Relaxed structures from a DFT study of an adlayer of Cp on Si-terminated tetragonal WSi2(112)

They can include metastable forms and reference structures, such as a clean host or a free molecule. Learned potentials proposed many of the starting structures, and made any amorphous part.

A slab (C25H25Si60W24), relaxed in rev-vdW-DF2 with the first 48 atoms held:
134
Lattice="12.8777 0 0 -3.2607 9.6582 0 0 0 27.5" pbc="T T F"
Si 3.079 3.092 6
Si 9.518 3.092 6
Si -0.154 6.311 6
Si 6.285 6.311 6
Si 3.051 9.531 6
Si 9.49 9.531 6
Si 5.51 2.3 6.67
Si 11.949 2.3 6.67
Si 2.276 5.519 6.67
Si 8.715 5.519 6.67
Si -0.957 8.739 6.67
Si 5.482 8.739 6.67
W 1.479 1.485 7.322
W 7.918 1.485 7.322
W 4.685 4.705 7.322
W 11.124 4.705 7.322
W 1.451 7.924 7.322
W 7.89 7.924 7.322
Si 3.887 0.671 7.973
Si 10.326 0.671 7.973
Si 0.654 3.89 7.973
Si 7.093 3.89 7.973
Si 3.86 7.109 7.973
Si 10.299 7.109 7.973
Si 3.085 3.098 8.643
Si 9.524 3.098 8.643
Si -0.148 6.317 8.643
Si 6.29 6.317 8.643
Si 3.057 9.537 8.643
Si 9.496 9.537 8.643
W 5.493 2.283 9.294
W 11.932 2.283 9.294
W 2.26 5.503 9.294
W 8.699 5.503 9.294
W -0.973 8.722 9.294
W 5.465 8.722 9.294
Si 1.462 1.468 9.946
Si 7.901 1.468 9.946
Si 4.668 4.688 9.946
Si 11.107 4.688 9.946
Si 1.435 7.907 9.946
Si 7.874 7.907 9.946
Si 3.893 0.676 10.616
Si 10.332 0.676 10.616
Si 0.66 3.896 10.616
Si 7.099 3.896 10.616
Si 3.866 7.115 10.616
Si 10.304 7.115 10.616
W 3.084 3.099 11.262
W 9.523 3.093 11.273
W -0.146 6.316 11.268
W 6.288 6.318 11.251
W 3.055 9.536 11.251
W 9.488 9.537 11.265
Si 5.509 2.299 11.874
Si 11.953 2.291 11.889
Si 2.272 5.517 11.881
Si 8.717 5.517 11.879
Si -0.963 8.745 11.88
Si 5.48 8.741 11.865
Si 1.445 1.455 12.827
Si 7.885 1.47 12.776
Si 4.655 4.68 12.78
Si 11.101 4.692 12.784
Si 1.427 7.902 12.787
Si 7.871 7.898 12.77
W 3.906 0.689 13.138
W 7.108 3.914 13.144
W 10.323 7.127 13.141
W 10.349 0.691 13.177
W 0.672 3.908 13.157
W 3.888 7.141 13.156
Si 3.048 3.043 13.87
Si 9.462 3.097 13.893
Si -0.174 6.272 13.887
Si 6.25 6.273 13.859
Si 2.997 9.524 13.87
Si 9.475 9.498 13.888
Si 5.478 8.796 14.33
Si 5.533 2.336 14.476
Si 11.86 2.469 14.511
Si 2.386 5.506 14.494
Si 8.658 5.695 14.494
Si -0.85 8.697 14.49
H 8.35 8.208 16.214
H 7.934 1.703 16.266
H 3.895 5.096 16.259
C 5.757 2.4 16.41
C 11.867 2.353 16.447
C 2.85 5.447 16.391
C 8.579 5.955 16.441
C -0.657 8.743 16.425
H 5.918 3.484 16.53
H 0.435 8.902 16.494
H 1.91 1.24 16.574
H 0.019 1.987 16.604
C 7.927 7.279 16.591
H 3.277 7.674 16.631
C 6.948 1.558 16.706
H 9.646 5.905 16.701
H -0.655 4.564 16.825
C 1.795 0.22 16.937
H 10.737 0.416 16.864
C 2.787 6.789 17.032
C 10.849 1.476 17.078
H 1.853 3.524 17.103
C 11.627 3.687 17.06
C 7.678 5.023 17.14
H -0.725 6.58 17.108
C 6.737 7.11 17.246
C -1.138 7.58 17.203
C 4.694 1.847 17.269
H 7.89 3.965 17.27
C 2.042 4.58 17.28
H 3.697 2.269 17.352
H 6.017 7.894 17.483
C 6.584 0.6 17.612
C 6.582 5.71 17.586
C 10.597 3.587 17.944
C -2.332 9.416 17.884
C 5.191 0.785 17.966
C 10.113 2.216 17.954
H 3.974 9.483 18.018
H 5.731 5.292 18.126
C -2.116 7.991 18.058
C 2.02 6.7 18.153
C 1.556 5.332 18.306
H 0.185 0.344 18.422
H 9.288 1.852 18.565
H 10.19 4.393 18.553
H 4.635 0.18 18.681
H 10.208 7.364 18.758
H 1.767 7.517 18.828
H 0.902 4.979 19.103

A slab (C25H25Si60W24), relaxed in rev-vdW-DF2 with the first 48 atoms held:
134
Lattice="12.8777 0 0 -3.2607 9.6582 0 0 0 27.5" pbc="T T F"
Si 3.079 3.092 6
Si 9.518 3.092 6
Si -0.154 6.311 6
Si 6.285 6.311 6
Si 3.051 9.531 6
Si 9.49 9.531 6
Si 5.51 2.3 6.67
Si 11.949 2.3 6.67
Si 2.276 5.519 6.67
Si 8.715 5.519 6.67
Si -0.957 8.739 6.67
Si 5.482 8.739 6.67
W 1.479 1.485 7.322
W 7.918 1.485 7.322
W 4.685 4.705 7.322
W 11.124 4.705 7.322
W 1.451 7.924 7.322
W 7.89 7.924 7.322
Si 3.887 0.671 7.973
Si 10.326 0.671 7.973
Si 0.654 3.89 7.973
Si 7.093 3.89 7.973
Si 3.86 7.109 7.973
Si 10.299 7.109 7.973
Si 3.085 3.098 8.643
Si 9.524 3.098 8.643
Si -0.148 6.317 8.643
Si 6.29 6.317 8.643
Si 3.057 9.537 8.643
Si 9.496 9.537 8.643
W 5.493 2.283 9.294
W 11.932 2.283 9.294
W 2.26 5.503 9.294
W 8.699 5.503 9.294
W -0.973 8.722 9.294
W 5.465 8.722 9.294
Si 1.462 1.468 9.946
Si 7.901 1.468 9.946
Si 4.668 4.688 9.946
Si 11.107 4.688 9.946
Si 1.435 7.907 9.946
Si 7.874 7.907 9.946
Si 3.893 0.676 10.616
Si 10.332 0.676 10.616
Si 0.66 3.896 10.616
Si 7.099 3.896 10.616
Si 3.866 7.115 10.616
Si 10.304 7.115 10.616
W 3.085 3.098 11.262
W 9.523 3.093 11.273
W -0.146 6.316 11.267
W 6.287 6.318 11.25
W 3.055 9.536 11.251
W 9.488 9.537 11.265
Si 5.508 2.299 11.875
Si 11.954 2.291 11.889
Si 2.271 5.518 11.881
Si 8.717 5.517 11.879
Si -0.962 8.745 11.88
Si 5.481 8.74 11.865
Si 1.445 1.455 12.829
Si 7.887 1.47 12.773
Si 4.657 4.679 12.778
Si 11.102 4.692 12.786
Si 1.427 7.9 12.789
Si 7.871 7.897 12.769
W 3.907 0.688 13.139
W 7.108 3.913 13.146
W 10.322 7.127 13.14
W 10.349 0.691 13.177
W 0.674 3.908 13.155
W 3.889 7.142 13.156
Si 3.053 3.039 13.87
Si 9.464 3.098 13.891
Si -0.172 6.268 13.887
Si 6.251 6.271 13.859
Si 3.001 9.519 13.866
Si 9.475 9.497 13.889
Si 5.482 8.793 14.33
Si 5.561 2.311 14.481
Si 11.862 2.469 14.508
Si 2.413 5.48 14.494
Si 8.659 5.695 14.493
Si -0.844 8.687 14.491
H 8.003 1.786 16.223
H 3.955 5.175 16.247
H 8.315 8.206 16.213
C 5.791 2.351 16.417
C 11.885 2.369 16.444
C 2.884 5.432 16.387
C 8.573 5.956 16.44
C -0.664 8.736 16.427
H 0.427 8.894 16.502
H 1.901 1.233 16.555
H 0.035 1.997 16.594
H 5.886 3.439 16.564
C 7.904 7.271 16.589
C 7.034 1.574 16.674
H 9.64 5.919 16.701
H 3.116 7.684 16.668
H -0.602 4.578 16.788
C 1.788 0.218 16.929
H 10.734 0.453 16.897
C -1.209 3.714 17.041
C 10.863 1.514 17.097
H 2.064 3.417 17.065
C 7.684 5.012 17.137
H -0.742 6.576 17.122
C 2.705 6.753 17.052
C 6.715 7.086 17.241
C -1.152 7.579 17.209
C 4.776 1.708 17.273
H 7.908 3.957 17.267
C 2.158 4.482 17.262
H 3.756 2.061 17.382
H 5.983 7.859 17.476
C 6.743 0.569 17.554
C 6.578 5.684 17.582
C 5.346 0.658 17.931
C 10.648 3.639 17.937
C -2.343 9.422 17.876
H 4.185 9.481 17.927
C 10.146 2.275 17.97
H 5.733 5.255 18.122
C -2.132 7.998 18.059
C 1.952 6.576 18.173
C 1.613 5.169 18.304
H 0.173 0.355 18.407
H 10.258 4.458 18.541
H 4.841 0.001 18.637
H 9.322 1.93 18.594
H 10.189 7.376 18.76
H 1.628 7.354 18.863
H 0.996 4.745 19.096

A slab (C25H25Si60W24), relaxed in rev-vdW-DF2 with the first 48 atoms held:
134
Lattice="12.8777 0 0 -3.2607 9.6582 0 0 0 27.5" pbc="T T F"
Si 3.079 3.092 6
Si 9.518 3.092 6
Si -0.154 6.311 6
Si 6.285 6.311 6
Si 3.051 9.531 6
Si 9.49 9.531 6
Si 5.51 2.3 6.67
Si 11.949 2.3 6.67
Si 2.276 5.519 6.67
Si 8.715 5.519 6.67
Si -0.957 8.739 6.67
Si 5.482 8.739 6.67
W 1.479 1.485 7.322
W 7.918 1.485 7.322
W 4.685 4.705 7.322
W 11.124 4.705 7.322
W 1.451 7.924 7.322
W 7.89 7.924 7.322
Si 3.887 0.671 7.973
Si 10.326 0.671 7.973
Si 0.654 3.89 7.973
Si 7.093 3.89 7.973
Si 3.86 7.109 7.973
Si 10.299 7.109 7.973
Si 3.085 3.098 8.643
Si 9.524 3.098 8.643
Si -0.148 6.317 8.643
Si 6.29 6.317 8.643
Si 3.057 9.537 8.643
Si 9.496 9.537 8.643
W 5.493 2.283 9.294
W 11.932 2.283 9.294
W 2.26 5.503 9.294
W 8.699 5.503 9.294
W -0.973 8.722 9.294
W 5.465 8.722 9.294
Si 1.462 1.468 9.946
Si 7.901 1.468 9.946
Si 4.668 4.688 9.946
Si 11.107 4.688 9.946
Si 1.435 7.907 9.946
Si 7.874 7.907 9.946
Si 3.893 0.676 10.616
Si 10.332 0.676 10.616
Si 0.66 3.896 10.616
Si 7.099 3.896 10.616
Si 3.866 7.115 10.616
Si 10.304 7.115 10.616
W 6.287 6.318 11.249
W 3.055 9.536 11.249
W 3.086 3.098 11.262
W 9.523 3.094 11.273
W -0.147 6.316 11.267
W 9.487 9.537 11.266
Si 5.507 2.3 11.876
Si 11.956 2.29 11.889
Si 2.27 5.52 11.881
Si 8.716 5.517 11.879
Si -0.962 8.745 11.881
Si 5.481 8.74 11.865
Si 1.443 1.455 12.833
Si 7.888 1.469 12.767
Si 4.657 4.679 12.774
Si 11.103 4.694 12.783
Si 1.425 7.897 12.795
Si 7.87 7.897 12.769
W 3.907 0.687 13.14
W 7.107 3.913 13.148
W 10.32 7.127 13.14
W 10.348 0.693 13.179
W 0.675 3.91 13.153
W 3.89 7.142 13.155
Si 3.059 3.033 13.869
Si 9.463 3.1 13.888
Si -0.173 6.267 13.888
Si 6.251 6.27 13.857
Si 3.004 9.512 13.86
Si 9.471 9.497 13.891
Si 5.487 8.788 14.331
Si 5.6 2.277 14.488
Si 11.851 2.491 14.506
Si 2.454 5.441 14.494
Si 8.656 5.697 14.494
Si -0.852 8.688 14.49
H 8.074 1.872 16.188
H 4.03 5.312 16.239
H 8.234 8.202 16.216
C 5.831 2.277 16.429
C 11.894 2.418 16.441
C 2.935 5.426 16.386
C 8.554 5.957 16.44
C -0.7 8.746 16.429
H 1.893 1.256 16.531
H 0.393 8.885 16.518
C 7.128 1.579 16.641
H 0.033 2.013 16.581
H 5.848 3.363 16.617
C 7.85 7.254 16.589
H 9.621 5.947 16.705
H 2.869 7.687 16.68
H -0.498 4.612 16.752
C 1.766 0.245 16.915
H 10.675 0.553 16.931
C -1.138 3.778 17.024
C 10.85 1.61 17.119
H 2.401 3.316 17.056
C 7.689 4.988 17.134
H -0.83 6.591 17.131
C 2.58 6.707 17.056
C 6.666 7.035 17.241
C -1.219 7.602 17.211
C 4.875 1.523 17.262
H 7.94 3.939 17.261
C 2.343 4.384 17.255
H 3.833 1.789 17.396
C 6.92 0.515 17.473
H 5.912 7.787 17.474
C 6.567 5.631 17.581
H 4.417 9.462 17.802
C 5.526 0.486 17.865
C 10.732 3.753 17.936
C -2.382 9.47 17.856
C 10.177 2.41 17.994
C -2.2 8.044 18.048
H 5.735 5.18 18.124
C 1.85 6.425 18.172
C 1.707 4.985 18.298
H 0.139 0.42 18.377
H 10.384 4.593 18.538
H 1.818 9.42 18.544
H 9.349 2.105 18.632
H 10.1 7.437 18.746
H 1.417 7.15 18.861
H 1.153 4.479 19.087

A slab (C30H30Si60W24), relaxed in rev-vdW-DF2 with the first 48 atoms held:
144
Lattice="12.8777 0 0 -3.2607 9.6582 0 0 0 27.5" pbc="T T F"
Si 3.079 3.092 6
Si 9.518 3.092 6
Si -0.154 6.311 6
Si 6.285 6.311 6
Si 3.051 9.531 6
Si 9.49 9.531 6
Si 5.51 2.3 6.67
Si 11.949 2.3 6.67
Si 2.276 5.519 6.67
Si 8.715 5.519 6.67
Si -0.957 8.739 6.67
Si 5.482 8.739 6.67
W 1.479 1.485 7.322
W 7.918 1.485 7.322
W 4.685 4.705 7.322
W 11.124 4.705 7.322
W 1.451 7.924 7.322
W 7.89 7.924 7.322
Si 3.887 0.671 7.973
Si 10.326 0.671 7.973
Si 0.654 3.89 7.973
Si 7.093 3.89 7.973
Si 3.86 7.109 7.973
Si 10.299 7.109 7.973
Si 3.085 3.098 8.643
Si 9.524 3.098 8.643
Si -0.148 6.317 8.643
Si 6.29 6.317 8.643
Si 3.057 9.537 8.643
Si 9.496 9.537 8.643
W 5.493 2.283 9.294
W 11.932 2.283 9.294
W 2.26 5.503 9.294
W 8.699 5.503 9.294
W -0.973 8.722 9.294
W 5.465 8.722 9.294
Si 1.462 1.468 9.946
Si 7.901 1.468 9.946
Si 4.668 4.688 9.946
Si 11.107 4.688 9.946
Si 1.435 7.907 9.946
Si 7.874 7.907 9.946
Si 3.893 0.676 10.616
Si 10.332 0.676 10.616
Si 0.66 3.896 10.616
Si 7.099 3.896 10.616
Si 3.866 7.115 10.616
Si 10.304 7.115 10.616
W 3.085 3.099 11.262
W 9.524 3.099 11.261
W -0.148 6.319 11.261
W 6.291 6.319 11.261
W 3.058 9.538 11.261
W 9.496 9.538 11.261
Si 5.508 2.303 11.883
Si 11.947 2.303 11.883
Si 2.275 5.522 11.883
Si 8.713 5.522 11.883
Si -0.959 8.742 11.883
Si 5.48 8.742 11.883
Si 1.459 1.461 12.799
Si 7.897 1.46 12.799
Si 4.664 4.679 12.799
Si 11.103 4.681 12.796
Si 1.431 7.899 12.798
Si 7.87 7.9 12.797
W 3.906 0.689 13.137
W 10.345 0.69 13.137
W 0.672 3.909 13.136
W 7.112 3.909 13.137
W 3.878 7.128 13.137
W 10.317 7.128 13.137
Si 3.052 3.059 13.879
Si 9.491 3.06 13.876
Si -0.183 6.279 13.877
Si 6.257 6.277 13.876
Si 3.025 9.496 13.878
Si 9.463 9.499 13.877
Si 5.565 2.307 14.496
Si 11.997 2.313 14.494
Si 2.323 5.533 14.495
Si 8.763 5.532 14.494
Si -0.906 8.749 14.494
Si 5.537 8.745 14.495
H 2.238 0.524 16.324
H 8.666 0.515 16.328
H 5.454 3.735 16.333
H -0.984 3.754 16.321
H 2.22 6.962 16.329
H 8.645 6.97 16.32
C 5.631 2.643 16.4
C -0.826 2.66 16.396
C 2.375 5.868 16.399
C 8.808 5.877 16.396
C -0.856 9.09 16.397
C 5.588 9.083 16.398
H 1.448 2.645 16.491
H 7.906 2.661 16.474
H 4.648 5.842 16.497
H -1.797 5.868 16.501
H 1.417 9.088 16.499
H 7.862 9.115 16.497
C 6.982 2.333 16.945
C 0.515 2.333 16.955
C 3.713 5.532 16.959
C 10.147 5.556 16.962
C 0.485 8.772 16.961
C 6.935 8.784 16.958
H 3.616 2.088 17.307
H 10.02 2.141 17.284
H 0.34 5.356 17.284
H 6.774 5.356 17.277
H 3.567 8.52 17.284
H -2.887 8.558 17.279
C 4.7 2.03 17.378
C 11.102 2.068 17.368
C 1.421 5.276 17.367
C 7.855 5.284 17.364
C -1.806 8.491 17.365
C 4.65 8.467 17.366
C 6.839 1.644 18.109
C 0.35 1.654 18.122
C 3.544 4.851 18.124
C 9.979 4.879 18.13
C 0.32 8.095 18.129
C 6.783 8.099 18.124
C 5.425 1.462 18.38
C 11.808 1.497 18.381
C 2.123 4.699 18.38
C 8.558 4.718 18.383
C -1.099 7.926 18.382
C 5.367 7.907 18.379
H 7.647 1.276 18.741
H 1.146 1.278 18.764
H 4.337 4.469 18.767
H 10.773 4.506 18.776
H 1.117 7.725 18.775
H 7.587 7.739 18.766
H 5.017 0.933 19.241
H 11.384 0.98 19.241
H 1.695 4.183 19.239
H 8.131 4.203 19.243
H -1.523 7.407 19.241
H 4.953 7.379 19.237

A slab (C30H30Si60W24), relaxed in rev-vdW-DF2 with the first 48 atoms held:
144
Lattice="12.8777 0 0 -3.2607 9.6582 0 0 0 27.5" pbc="T T F"
Si 3.079 3.092 6
Si 9.518 3.092 6
Si -0.154 6.311 6
Si 6.285 6.311 6
Si 3.051 9.531 6
Si 9.49 9.531 6
Si 5.51 2.3 6.67
Si 11.949 2.3 6.67
Si 2.276 5.519 6.67
Si 8.715 5.519 6.67
Si -0.957 8.739 6.67
Si 5.482 8.739 6.67
W 1.479 1.485 7.322
W 7.918 1.485 7.322
W 4.685 4.705 7.322
W 11.124 4.705 7.322
W 1.451 7.924 7.322
W 7.89 7.924 7.322
Si 3.887 0.671 7.973
Si 10.326 0.671 7.973
Si 0.654 3.89 7.973
Si 7.093 3.89 7.973
Si 3.86 7.109 7.973
Si 10.299 7.109 7.973
Si 3.085 3.098 8.643
Si 9.524 3.098 8.643
Si -0.148 6.317 8.643
Si 6.29 6.317 8.643
Si 3.057 9.537 8.643
Si 9.496 9.537 8.643
W 5.493 2.283 9.294
W 11.932 2.283 9.294
W 2.26 5.503 9.294
W 8.699 5.503 9.294
W -0.973 8.722 9.294
W 5.465 8.722 9.294
Si 1.462 1.468 9.946
Si 7.901 1.468 9.946
Si 4.668 4.688 9.946
Si 11.107 4.688 9.946
Si 1.435 7.907 9.946
Si 7.874 7.907 9.946
Si 3.893 0.676 10.616
Si 10.332 0.676 10.616
Si 0.66 3.896 10.616
Si 7.099 3.896 10.616
Si 3.866 7.115 10.616
Si 10.304 7.115 10.616
W 3.086 3.099 11.262
W 9.524 3.099 11.262
W -0.147 6.318 11.263
W 6.292 6.318 11.263
W 3.057 9.541 11.255
W 9.495 9.541 11.255
Si 5.502 2.309 11.887
Si 11.941 2.309 11.887
Si 2.276 5.521 11.884
Si 8.715 5.521 11.884
Si -0.955 8.739 11.883
Si 5.484 8.739 11.883
Si 1.46 1.464 12.782
Si 7.899 1.464 12.782
Si 4.662 4.679 12.821
Si 11.101 4.679 12.82
Si 1.431 7.898 12.79
Si 7.87 7.897 12.79
W 3.904 0.688 13.145
W 10.343 0.688 13.145
W 0.676 3.908 13.143
W 7.115 3.908 13.142
W 3.879 7.135 13.128
W 10.318 7.135 13.128
Si 3.052 3.058 13.882
Si 9.491 3.058 13.882
Si -0.185 6.291 13.88
Si 6.254 6.291 13.881
Si 3.015 9.495 13.856
Si 9.454 9.495 13.855
Si 5.612 2.276 14.501
Si 12.051 2.276 14.501
Si 2.314 5.554 14.498
Si 8.755 5.553 14.498
Si -0.969 8.813 14.504
Si 5.47 8.812 14.504
H 2.263 0.603 16.334
H 8.704 0.601 16.334
H -1.211 3.664 16.305
H 5.228 3.664 16.305
H 2.418 7.045 16.292
H 8.859 7.043 16.292
C -0.88 2.608 16.399
C 5.56 2.608 16.399
H -1.671 5.826 16.354
H 4.766 5.826 16.354
C 2.49 5.944 16.391
C 8.931 5.942 16.391
C -1.126 9.164 16.405
C 5.315 9.162 16.405
H 1.357 2.953 16.664
H 7.798 2.954 16.66
H 3.072 9.211 16.772
H 9.509 9.213 16.769
C 3.845 5.548 16.866
C 10.286 5.547 16.865
C 0.444 2.532 17.077
C 6.885 2.533 17.074
H 0.984 8.583 17.061
H 7.426 8.58 17.057
C 4.045 8.848 17.101
C -2.397 8.85 17.099
H 3.572 1.811 17.169
H 10.008 1.813 17.167
C 4.645 1.893 17.32
C 11.081 1.893 17.319
C -0.083 8.531 17.261
C 6.36 8.529 17.259
C 1.577 5.44 17.445
C 8.019 5.438 17.446
H 0.497 5.56 17.423
H 6.938 5.557 17.424
C 3.722 4.896 18.053
C 10.164 4.896 18.054
C -2.128 8.146 18.229
C 4.315 8.145 18.231
C 0.295 1.88 18.26
C 6.738 1.881 18.258
C -0.692 7.937 18.323
C 5.752 7.936 18.322
C 5.348 1.483 18.41
C 11.782 1.483 18.411
C 2.318 4.838 18.417
C 8.761 4.838 18.418
H 4.538 4.486 18.649
H 10.981 4.486 18.649
H 10.015 7.783 18.948
H 1.088 1.658 18.974
H 7.532 1.659 18.971
H 3.582 7.782 18.951
H -0.191 7.384 19.117
H 6.254 7.383 19.116
H 4.942 0.938 19.264
H 11.374 0.939 19.263
H 1.925 4.357 19.312
H 8.368 4.357 19.313

A slab (C30H30Si60W24), relaxed in rev-vdW-DF2 with the first 48 atoms held:
144
Lattice="12.8777 0 0 -3.2607 9.6582 0 0 0 27.5" pbc="T T F"
Si 3.079 3.092 6
Si 9.518 3.092 6
Si -0.154 6.311 6
Si 6.285 6.311 6
Si 3.051 9.531 6
Si 9.49 9.531 6
Si 5.51 2.3 6.67
Si 11.949 2.3 6.67
Si 2.276 5.519 6.67
Si 8.715 5.519 6.67
Si -0.957 8.739 6.67
Si 5.482 8.739 6.67
W 1.479 1.485 7.322
W 7.918 1.485 7.322
W 4.685 4.705 7.322
W 11.124 4.705 7.322
W 1.451 7.924 7.322
W 7.89 7.924 7.322
Si 3.887 0.671 7.973
Si 10.326 0.671 7.973
Si 0.654 3.89 7.973
Si 7.093 3.89 7.973
Si 3.86 7.109 7.973
Si 10.299 7.109 7.973
Si 3.085 3.098 8.643
Si 9.524 3.098 8.643
Si -0.148 6.317 8.643
Si 6.29 6.317 8.643
Si 3.057 9.537 8.643
Si 9.496 9.537 8.643
W 5.493 2.283 9.294
W 11.932 2.283 9.294
W 2.26 5.503 9.294
W 8.699 5.503 9.294
W -0.973 8.722 9.294
W 5.465 8.722 9.294
Si 1.462 1.468 9.946
Si 7.901 1.468 9.946
Si 4.668 4.688 9.946
Si 11.107 4.688 9.946
Si 1.435 7.907 9.946
Si 7.874 7.907 9.946
Si 3.893 0.676 10.616
Si 10.332 0.676 10.616
Si 0.66 3.896 10.616
Si 7.099 3.896 10.616
Si 3.866 7.115 10.616
Si 10.304 7.115 10.616
W 3.088 3.097 11.251
W 9.521 3.101 11.264
W -0.146 6.318 11.26
W 6.289 6.319 11.264
W 3.058 9.539 11.253
W 9.495 9.539 11.262
Si 5.509 2.301 11.887
Si 11.951 2.302 11.883
Si 2.274 5.521 11.886
Si 8.72 5.515 11.887
Si -0.957 8.742 11.885
Si 5.486 8.734 11.884
Si 1.445 1.46 12.812
Si 7.895 1.472 12.777
Si 4.662 4.686 12.774
Si 11.093 4.685 12.821
Si 1.425 7.9 12.792
Si 7.86 7.908 12.803
W 3.909 0.686 13.138
W 10.34 0.695 13.139
W 0.678 3.908 13.13
W 3.877 7.128 13.146
W 10.317 7.134 13.129
W 7.105 3.911 13.153
Si 3.063 3.039 13.846
Si 3.015 9.496 13.847
Si 9.471 3.077 13.891
Si -0.171 6.27 13.871
Si 6.232 6.289 13.885
Si 9.457 9.502 13.884
Si 5.594 2.295 14.519
Si 11.936 2.368 14.492
Si 2.429 5.44 14.513
Si 8.649 5.692 14.493
Si -0.889 8.711 14.506
Si 5.44 8.866 14.493
H 7.05 2.015 16.315
H 0.486 2.516 16.329
H -0.775 4.818 16.302
H 3.916 5.33 16.313
H 6.826 8.518 16.316
C 5.943 2.033 16.413
C -0.619 2.558 16.389
C 2.818 5.217 16.413
H 10.03 5.489 16.377
C 8.962 5.775 16.397
C -0.62 8.754 16.423
C 5.759 8.824 16.389
H 0.454 9.027 16.386
H 9.237 8.039 16.509
H 2.817 2.958 16.648
H 2.46 9.44 16.628
H 9.31 1.409 16.666
H 1.863 1.197 16.82
C -1.03 3.911 16.845
C 8.77 7.151 16.933
C 5.484 0.766 17.032
C 2.472 3.915 17.033
C 1.906 0.164 17.149
C 8.897 0.486 17.065
H -0.37 6.585 17.055
H 4.984 6.819 17.125
H 8.137 3.831 17.238
H 5.688 4.141 17.244
H 2.286 7.297 17.189
C 8.186 4.914 17.317
C 2.22 6.222 17.334
C -0.805 7.553 17.274
C 5.043 7.891 17.288
H 11.861 0.571 17.427
C 11.748 1.651 17.445
C 5.514 3.078 17.382
C 11.2 3.8 18.037
C 7.982 7.082 18.04
C 8.221 0.32 18.233
C 4.878 1.039 18.218
C 1.767 4.134 18.173
C 7.612 5.696 18.273
C -1.861 9.306 18.302
C 11.146 2.399 18.411
C 4.901 2.475 18.436
C 1.607 5.566 18.357
C -1.511 7.899 18.383
C 4.59 8.58 18.37
H 10.782 4.619 18.621
H 7.661 7.923 18.655
H 1.373 3.368 18.842
H 4.45 0.307 18.903
H 7.963 1.108 18.941
H 0.829 0.197 19.05
H 6.975 5.349 19.088
H 1.056 6.033 19.173
H -1.791 7.233 19.2
H 4.033 8.159 19.208
H 10.663 2.011 19.308
H 4.46 2.985 19.292

A slab (C30H30Si60W24), relaxed in rev-vdW-DF2 with the first 48 atoms held:
144
Lattice="12.8777 0 0 -3.2607 9.6582 0 0 0 27.5" pbc="T T F"
Si 3.079 3.092 6
Si 9.518 3.092 6
Si -0.154 6.311 6
Si 6.285 6.311 6
Si 3.051 9.531 6
Si 9.49 9.531 6
Si 5.51 2.3 6.67
Si 11.949 2.3 6.67
Si 2.276 5.519 6.67
Si 8.715 5.519 6.67
Si -0.957 8.739 6.67
Si 5.482 8.739 6.67
W 1.479 1.485 7.322
W 7.918 1.485 7.322
W 4.685 4.705 7.322
W 11.124 4.705 7.322
W 1.451 7.924 7.322
W 7.89 7.924 7.322
Si 3.887 0.671 7.973
Si 10.326 0.671 7.973
Si 0.654 3.89 7.973
Si 7.093 3.89 7.973
Si 3.86 7.109 7.973
Si 10.299 7.109 7.973
Si 3.085 3.098 8.643
Si 9.524 3.098 8.643
Si -0.148 6.317 8.643
Si 6.29 6.317 8.643
Si 3.057 9.537 8.643
Si 9.496 9.537 8.643
W 5.493 2.283 9.294
W 11.932 2.283 9.294
W 2.26 5.503 9.294
W 8.699 5.503 9.294
W -0.973 8.722 9.294
W 5.465 8.722 9.294
Si 1.462 1.468 9.946
Si 7.901 1.468 9.946
Si 4.668 4.688 9.946
Si 11.107 4.688 9.946
Si 1.435 7.907 9.946
Si 7.874 7.907 9.946
Si 3.893 0.676 10.616
Si 10.332 0.676 10.616
Si 0.66 3.896 10.616
Si 7.099 3.896 10.616
Si 3.866 7.115 10.616
Si 10.304 7.115 10.616
W 3.087 3.098 11.263
W 9.525 3.097 11.264
W -0.149 6.321 11.255
W 6.29 6.321 11.256
W 3.058 9.537 11.262
W 9.497 9.537 11.261
Si 5.509 2.3 11.883
Si 11.947 2.301 11.884
Si 2.279 5.519 11.884
Si 8.717 5.518 11.884
Si -0.964 8.746 11.886
Si 5.475 8.747 11.887
Si 1.458 1.458 12.818
Si 7.896 1.458 12.822
Si 4.665 4.677 12.789
Si 11.103 4.675 12.791
Si 1.433 7.901 12.78
Si 7.871 7.901 12.782
W 3.91 0.686 13.142
W 10.349 0.686 13.143
W 0.673 3.914 13.127
W 7.112 3.913 13.128
W 3.877 7.125 13.145
W 10.316 7.125 13.145
Si 3.049 3.069 13.879
Si 9.489 3.066 13.882
Si -0.189 6.272 13.854
Si 6.251 6.271 13.857
Si 3.026 9.493 13.884
Si 9.466 9.491 13.881
Si 5.546 2.329 14.496
Si 12.007 2.312 14.498
Si 2.27 5.585 14.504
Si 8.718 5.571 14.503
Si -0.844 8.702 14.499
Si 5.595 8.7 14.501
H 2.027 0.427 16.304
H 8.481 0.417 16.319
H 1.581 2.617 16.347
H -0.789 3.793 16.302
H 5.673 3.809 16.297
H 2.232 7.031 16.337
H 7.99 2.536 16.365
C -0.696 2.693 16.392
C 5.718 2.707 16.391
C 2.103 5.934 16.406
C 8.568 5.903 16.408
H 8.692 7 16.35
C -0.905 9.027 16.397
C 5.551 9.018 16.402
H -0.143 5.984 16.75
H 1.33 9.367 16.683
H 7.791 9.357 16.651
H 6.327 5.938 16.784
C 0.667 2.32 16.861
C 7.06 2.276 16.871
H 10.684 5.323 17.045
H 4.207 5.349 17.08
C 0.825 5.621 17.089
C 7.302 5.577 17.106
H 9.974 8.237 17.144
C 0.412 8.949 17.086
C 6.881 8.934 17.067
H 3.567 8.215 17.176
C 3.138 5.301 17.272
C 9.619 5.264 17.25
C -1.833 8.314 17.307
C 4.641 8.295 17.322
C 4.787 2.22 17.438
C 11.282 2.164 17.447
H 10.2 2.263 17.428
H 3.71 2.365 17.41
C 0.561 1.66 18.046
C 6.915 1.623 18.056
C 1.084 4.92 18.223
C 7.58 4.862 18.227
C 6.741 8.271 18.245
C 2.519 4.711 18.33
C 9.018 4.657 18.31
C 0.25 8.298 18.269
C 5.509 1.6 18.412
C 12.038 1.571 18.412
C -1.143 7.903 18.406
C 5.351 7.873 18.403
H 1.387 1.263 18.637
H 7.717 1.192 18.655
H 6.852 4.49 18.947
H 0.343 4.559 18.937
H 7.539 8.043 18.952
H 1.035 8.076 18.991
H 9.526 4.098 19.096
H 3.012 4.159 19.131
H 5.099 1.127 19.304
H 11.657 1.076 19.305
H 4.95 7.321 19.254
H -1.56 7.36 19.255
